Relaxed structures: Fm-3m LiBr(100) on F-43m GaSb(100)

5 cells of LiBr(100) on 4 of GaSb(100), with [031] along [01-1]; the film is strained by +0.4% and +0.4% in the plane and −0.1% along its normal. The learned potential PET-MAD placed the film on the substrate, for up to three pairs of terminations. DFT then relaxed up to 6 Å on each side of the interface, with the rest of the substrate held and the rest of the film rigid, and the same atoms of each slab alone.

The interface (35 Br, 32 Ga, 35 Li and 32 Sb atoms), relaxed in r2SCAN+rVV10:
134
Lattice="0 8.6404 0 -8.6404 0 0 0 0 56" pbc="T T F"
Ga -8.632 -0.001 7.25
Ga -4.312 4.32 7.25
Sb -6.141 0 7.365
Sb -2.484 0.003 7.369
Sb -6.805 4.323 7.369
Sb -1.821 4.32 7.365
Ga -6.482 2.159 8.972
Ga -2.161 2.16 8.975
Ga -6.481 6.48 8.975
Ga -2.162 6.48 8.972
Sb -4.321 2.171 10.546
Sb 0 2.151 10.546
Sb -4.32 6.472 10.546
Sb -0.001 6.491 10.546
Ga -4.32 0 12.065
Ga 0 0 12.065
Ga -4.32 4.32 12.065
Ga 0 4.32 12.065
Sb -6.48 0 13.593
Sb -2.16 0 13.593
Sb -6.48 4.32 13.593
Sb -2.16 4.32 13.593
Ga -6.48 2.16 15.12
Ga -2.16 2.16 15.12
Ga -6.48 6.48 15.12
Ga -2.16 6.48 15.12
Sb -4.32 2.16 16.648
Sb 0 2.16 16.648
Sb -4.32 6.48 16.648
Sb 0 6.48 16.648
Ga -4.32 0 18.175
Ga 0 0 18.175
Ga -4.32 4.32 18.175
Ga 0 4.32 18.175
Sb -6.48 0 19.702
Sb -2.16 0 19.702
Sb -6.48 4.32 19.702
Sb -2.16 4.32 19.702
Ga -6.48 2.16 21.23
Ga -2.16 2.16 21.23
Ga -6.48 6.48 21.23
Ga -2.16 6.48 21.23
Sb -4.32 2.16 22.757
Sb 0 2.16 22.757
Sb -4.32 6.48 22.757
Sb 0 6.48 22.757
Ga -4.32 0 24.285
Ga 0 0 24.285
Ga -4.32 4.32 24.285
Ga 0 4.32 24.285
Sb -6.498 4.33 25.828
Sb -2.148 4.336 25.811
Sb -6.462 8.63 25.827
Sb -2.172 8.627 25.81
Ga -2.16 2.162 27.328
Ga -6.482 2.159 27.36
Ga -6.476 6.481 27.404
Ga -2.156 6.482 27.389
Sb -0.02 1.807 28.964
Sb -4.305 2.516 28.962
Sb -4.305 6.073 29.025
Sb -0.002 6.891 29.024
Ga -0.123 4.343 29.312
Ga -4.189 8.622 29.311
Br -1.259 4.665 32.243
Br -2.979 8.331 32.225
Li -3.948 5.606 32.317
Li -0.283 7.396 32.31
Br -6.441 6.501 32.487
Br -8.107 1.292 32.625
Li -2.115 2.178 32.618
Br -4.757 3.072 32.631
Li -5.6 0.51 32.737
Li -7.266 3.852 32.738
Li -8.171 1.278 35.223
Br -2.113 2.18 35.234
Li -4.689 3.088 35.225
Br -3.808 5.669 35.175
Li -6.43 6.504 35.169
Br -0.421 7.337 35.173
Br -5.535 0.429 35.28
Br -7.333 3.933 35.281
Li -1.273 4.798 35.261
Li -2.946 8.203 35.262
Li -5.568 0.455 37.941
Br -8.16 1.319 37.941
Li -2.112 2.183 37.941
Br -4.704 3.047 37.941
Li -7.296 3.911 37.941
Br -1.248 4.775 37.941
Li -3.84 5.639 37.941
Br -6.432 6.503 37.941
Li -0.384 7.367 37.941
Br -2.976 8.231 37.941
Br -5.568 0.455 40.661
Li -8.16 1.319 40.661
Br -2.112 2.183 40.661
Li -4.704 3.047 40.661
Br -7.296 3.911 40.661
Li -1.248 4.775 40.661
Br -3.84 5.639 40.661
Li -6.432 6.503 40.661
Br -0.384 7.367 40.661
Li -2.976 8.231 40.661
Li -5.568 0.455 43.38
Br -8.16 1.319 43.38
Li -2.112 2.183 43.38
Br -4.704 3.047 43.38
Li -7.296 3.911 43.38
Br -1.248 4.775 43.38
Li -3.84 5.639 43.38
Br -6.432 6.503 43.38
Li -0.384 7.367 43.38
Br -2.976 8.231 43.38
Br -5.567 0.452 46.056
Li -8.146 1.325 46.138
Br -2.111 2.18 46.056
Li -4.69 3.053 46.138
Br -7.295 3.908 46.056
Li -1.234 4.781 46.138
Br -3.839 5.636 46.056
Li -6.418 6.509 46.138
Br -0.383 7.364 46.056
Li -2.962 8.237 46.138
Li -5.565 0.457 48.615
Li -2.109 2.185 48.615
Li -7.293 3.913 48.615
Li -3.837 5.641 48.615
Li -0.381 7.369 48.615
Br -8.159 1.316 48.846
Br -4.703 3.044 48.846
Br -1.247 4.773 48.846
Br -6.431 6.501 48.846
Br -2.975 8.229 48.846

The strained slab of Fm-3m LiBr(100) alone (35 Br and 35 Li atoms), relaxed in r2SCAN+rVV10:
70
Lattice="0 8.6404 0 -8.6404 0 0 0 0 30.24" pbc="T T F"
Br -8.155 1.321 6.935
Br -4.699 3.049 6.935
Br -1.243 4.777 6.935
Br -6.427 6.506 6.935
Br -2.971 8.234 6.935
Li -5.563 0.459 7.166
Li -2.107 2.187 7.166
Li -7.291 3.915 7.166
Li -3.835 5.643 7.166
Li -0.379 7.371 7.166
Li -8.155 1.324 9.643
Li -4.699 3.052 9.643
Li -1.243 4.78 9.643
Li -6.427 6.508 9.643
Li -2.971 8.236 9.643
Br -5.564 0.458 9.725
Br -2.108 2.186 9.725
Br -7.292 3.914 9.725
Br -3.836 5.642 9.725
Br -0.38 7.37 9.725
Li -5.565 0.46 12.4
Br -8.157 1.324 12.4
Li -2.109 2.188 12.4
Br -4.701 3.052 12.4
Li -7.293 3.916 12.4
Br -1.245 4.78 12.4
Li -3.837 5.644 12.4
Br -6.429 6.508 12.4
Li -0.381 7.372 12.4
Br -2.973 8.236 12.4
Br -5.565 0.46 15.12
Li -8.157 1.324 15.12
Br -2.109 2.188 15.12
Li -4.701 3.052 15.12
Br -7.293 3.916 15.12
Li -1.245 4.78 15.12
Br -3.837 5.644 15.12
Li -6.429 6.508 15.12
Br -0.381 7.372 15.12
Li -2.973 8.236 15.12
Li -5.565 0.46 17.839
Br -8.157 1.324 17.839
Li -2.109 2.188 17.839
Br -4.701 3.052 17.839
Li -7.293 3.916 17.839
Br -1.245 4.78 17.839
Li -3.837 5.644 17.839
Br -6.429 6.508 17.839
Li -0.381 7.372 17.839
Br -2.973 8.236 17.839
Br -5.564 0.457 20.515
Br -2.108 2.185 20.515
Br -7.292 3.913 20.515
Br -3.836 5.641 20.515
Br -0.38 7.369 20.515
Li -8.143 1.33 20.597
Li -4.687 3.058 20.597
Li -1.231 4.787 20.597
Li -6.415 6.515 20.597
Li -2.959 8.243 20.597
Li -5.562 0.462 23.074
Li -2.106 2.19 23.074
Li -7.29 3.918 23.074
Li -3.834 5.646 23.074
Li -0.378 7.374 23.074
Br -8.156 1.322 23.305
Br -4.7 3.05 23.305
Br -1.244 4.778 23.305
Br -6.428 6.506 23.305
Br -2.972 8.234 23.305

The interface (35 Br, 32 Ga, 35 Li and 32 Sb atoms), relaxed in r2SCAN+rVV10:
134
Lattice="0 8.6404 0 -8.6404 0 0 0 0 60.48" pbc="T T F"
Sb -2.249 0.001 7.815
Sb -6.569 4.321 7.815
Ga -2.153 1.584 9.803
Ga -6.476 2.728 9.8
Ga -6.473 5.904 9.803
Ga -2.156 7.048 9.8
Sb -8.637 2.159 11.223
Sb -4.316 2.17 11.22
Sb -8.636 6.491 11.22
Sb -4.317 6.479 11.223
Ga -8.618 0.004 12.775
Ga -4.343 0.006 12.764
Ga -4.298 4.324 12.775
Ga -0.023 4.326 12.764
Sb -6.48 0 14.304
Sb -2.16 0 14.304
Sb -6.48 4.32 14.304
Sb -2.16 4.32 14.304
Ga -6.48 2.16 15.831
Ga -2.16 2.16 15.831
Ga -6.48 6.48 15.831
Ga -2.16 6.48 15.831
Sb -4.32 2.16 17.359
Sb 0 2.16 17.359
Sb -4.32 6.48 17.359
Sb 0 6.48 17.359
Ga -4.32 0 18.886
Ga 0 0 18.886
Ga -4.32 4.32 18.886
Ga 0 4.32 18.886
Sb -6.48 0 20.413
Sb -2.16 0 20.413
Sb -6.48 4.32 20.413
Sb -2.16 4.32 20.413
Ga -6.48 2.16 21.941
Ga -2.16 2.16 21.941
Ga -6.48 6.48 21.941
Ga -2.16 6.48 21.941
Sb -4.32 2.16 23.468
Sb 0 2.16 23.468
Sb -4.32 6.48 23.468
Sb 0 6.48 23.468
Ga -4.32 0 24.996
Ga 0 0 24.996
Ga -4.32 4.32 24.996
Ga 0 4.32 24.996
Sb -6.48 0 26.523
Sb -2.16 0 26.523
Sb -6.48 4.32 26.523
Sb -2.16 4.32 26.523
Ga -6.481 2.168 28.007
Ga -2.159 6.491 28.031
Ga -2.15 2.14 28.103
Ga -6.48 6.461 28.134
Sb -8.568 2.204 29.616
Sb -4.379 2.256 29.59
Sb -4.245 6.583 29.65
Sb -0.073 6.534 29.659
Ga -8.062 0.063 31.085
Ga -4.869 0.136 31.069
Ga -0.494 4.346 31.095
Ga -3.812 4.402 31.072
Sb -2.181 3.342 32.713
Sb -6.445 8.058 32.935
Br -4.133 0.376 36.204
Br -0.682 2.106 36.218
Br -5.868 3.842 36.167
Br -2.416 5.583 36.247
Br -7.628 7.28 36.283
Li -6.723 1.258 36.354
Li -3.282 2.994 36.401
Li -8.47 4.692 36.419
Li -4.998 6.413 36.427
Li -1.563 8.163 36.451
Li -4.147 0.389 38.937
Li -0.68 2.115 38.944
Li -5.869 3.836 38.923
Li -2.413 5.57 38.949
Br -6.728 1.255 38.993
Br -3.281 2.978 39.001
Br -8.459 4.697 39.016
Br -5.009 6.431 39.014
Li -7.599 7.303 38.972
Br -1.556 8.17 39.03
Br -4.143 0.386 41.714
Li -6.735 1.25 41.714
Br -0.687 2.114 41.714
Li -3.279 2.978 41.714
Br -5.871 3.842 41.714
Li -8.463 4.706 41.714
Br -2.415 5.57 41.714
Li -5.007 6.434 41.714
Br -7.599 7.298 41.714
Li -1.551 8.162 41.714
Li -4.143 0.386 44.433
Br -6.735 1.25 44.433
Li -0.687 2.114 44.433
Br -3.279 2.978 44.433
Li -5.871 3.842 44.433
Br -8.463 4.706 44.433
Li -2.415 5.57 44.433
Br -5.007 6.434 44.433
Li -7.599 7.298 44.433
Br -1.551 8.162 44.433
Br -4.143 0.386 47.152
Li -6.735 1.25 47.152
Br -0.687 2.114 47.152
Li -3.279 2.978 47.152
Br -5.871 3.842 47.152
Li -8.463 4.706 47.152
Br -2.415 5.57 47.152
Li -5.007 6.434 47.152
Br -7.599 7.298 47.152
Li -1.551 8.162 47.152
Br -6.734 1.247 49.828
Br -3.278 2.975 49.828
Br -8.462 4.703 49.828
Br -5.006 6.431 49.828
Br -1.55 8.159 49.828
Li -4.128 0.392 49.91
Li -0.672 2.12 49.91
Li -5.857 3.849 49.91
Li -2.4 5.577 49.91
Li -7.585 7.305 49.91
Li -6.732 1.252 52.387
Li -3.276 2.98 52.387
Li -8.46 4.708 52.387
Li -5.004 6.436 52.387
Li -1.548 8.164 52.387
Br -4.141 0.384 52.619
Br -0.685 2.112 52.619
Br -5.87 3.84 52.619
Br -2.413 5.568 52.619
Br -7.598 7.296 52.619
